Relaxed crystal structures

Ba2MnPtO6 (P-6m2), relaxed in r2SCAN+U:
{"group": "P-6m2", "cell": {"a": 5.705, "c": 10.28}, "sites": [["Ba", "1e", "2/3", "1/3", 0], ["Ba", "1f", "2/3", "1/3", 0.5], ["Ba", "2h", "1/3", "2/3", 0.2337], ["Mn", "2g", 0, 0, 0.1177], ["Pt", "2g", 0, 0, 0.3667], ["O", "3j", 0.1488, 0.8512, 0], ["O", "6n", 0.8487, 0.1513, 0.2338], ["O", "3k", 0.1518, 0.8482, 0.5]]}

Cs2MnTeO6 (P-6m2), relaxed in r2SCAN+U:
{"group": "P-6m2", "cell": {"a": 6.475, "c": 10.297}, "sites": [["Cs", "1e", "2/3", "1/3", 0], ["Cs", "1f", "2/3", "1/3", 0.5], ["Cs", "2h", "1/3", "2/3", 0.2192], ["Mn", "2g", 0, 0, 0.1148], ["Te", "2g", 0, 0, 0.3657], ["O", "3j", 0.1266, 0.8734, 0], ["O", "6n", 0.8677, 0.1323, 0.2506], ["O", "3k", 0.1299, 0.8701, 0.5]]}

Cs3Bi2Mn2O9 (R32), relaxed in r2SCAN+U:
{"group": "R32", "cell": {"a": 6.783, "c": 23.158}, "sites": [["Cs", "3b", 0, 0, 0.5], ["Cs", "6c", 0, 0, 0.3378], ["Bi", "6c", 0, 0, 0.1739], ["Mn", "6c", 0, 0, 0.0559], ["O", "9d", 0.2034, 0, 0], ["O", "18f", 0.7862, 0.0176, 0.1081]]}

Cs2MnTeO6 (Imm2), relaxed in r2SCAN+U:
{"group": "Imm2", "cell": {"a": 6.472, "b": 10.293, "c": 11.247}, "sites": [["Cs", "2a", 0, 0, 0.6923], ["Cs", "2b", 0, 0.5, 0.6667], ["Cs", "4d", 0, 0.2549, 0.3455], ["Mn", "4d", 0, 0.1147, 0.013], ["Te", "4d", 0, 0.3657, 0.0113], ["O", "2a", 0, 0, 0.1388], ["O", "4c", 0.1897, 0, 0.9496], ["O", "4d", 0, 0.2504, 0.8799], ["O", "8e", 0.1986, 0.2515, 0.078], ["O", "2b", 0, 0.5, 0.1413], ["O", "4c", 0.3048, 0, 0.4469]]}

Cs2MnWO6 (P-6m2), relaxed in r2SCAN+U:
{"group": "P-6m2", "cell": {"a": 6.452, "c": 10.176}, "sites": [["Cs", "1e", "2/3", "1/3", 0], ["Cs", "1f", "2/3", "1/3", 0.5], ["Cs", "2h", "1/3", "2/3", 0.237], ["Mn", "2g", 0, 0, 0.1153], ["W", "2g", 0, 0, 0.3649], ["O", "3j", 0.1269, 0.8731, 0], ["O", "6n", 0.8675, 0.1325, 0.2533], ["O", "3k", 0.1304, 0.8696, 0.5]]}

Fr2MnTeO6 (P-6m2), relaxed in r2SCAN+U:
{"group": "P-6m2", "cell": {"a": 6.614, "c": 10.31}, "sites": [["Fr", "1e", "2/3", "1/3", 0], ["Fr", "1f", "2/3", "1/3", 0.5], ["Fr", "2h", "1/3", "2/3", 0.222], ["Mn", "2g", 0, 0, 0.1147], ["Te", "2g", 0, 0, 0.3658], ["O", "3j", 0.1238, 0.8762, 0], ["O", "6n", 0.8705, 0.1295, 0.2508], ["O", "3k", 0.1272, 0.8728, 0.5]]}

Fr2MnTeO6 (P-3m1), relaxed in r2SCAN+U:
{"group": "P-3m1", "cell": {"a": 6.619, "c": 5.155}, "sites": [["Fr", "2d", "1/3", "2/3", 0.2163], ["Mn", "1a", 0, 0, 0], ["Te", "1b", 0, 0, 0.5], ["O", "6i", 0.8731, 0.1269, 0.2498]]}

Fr2MnTeO6 (C2/m), relaxed in r2SCAN+U:
{"group": "C2/m", "cell": {"a": 12.827, "b": 5.772, "c": 10.068, "beta": 104.88}, "sites": [["Fr", "4i", 0.1568, 0, 0.399], ["Fr", "4i", 0.2596, 0, 0.8557], ["Mn", "4i", 0.4653, 0, 0.2302], ["Te", "2a", 0, 0, 0], ["Te", "2d", 0, 0.5, 0.5], ["O", "4i", 0.1414, 0, 0.0999], ["O", "4i", 0.4059, 0, 0.6318], ["O", "8j", 0.0396, 0.2557, 0.8839], ["O", "8j", 0.0769, 0.2846, 0.6345]]}
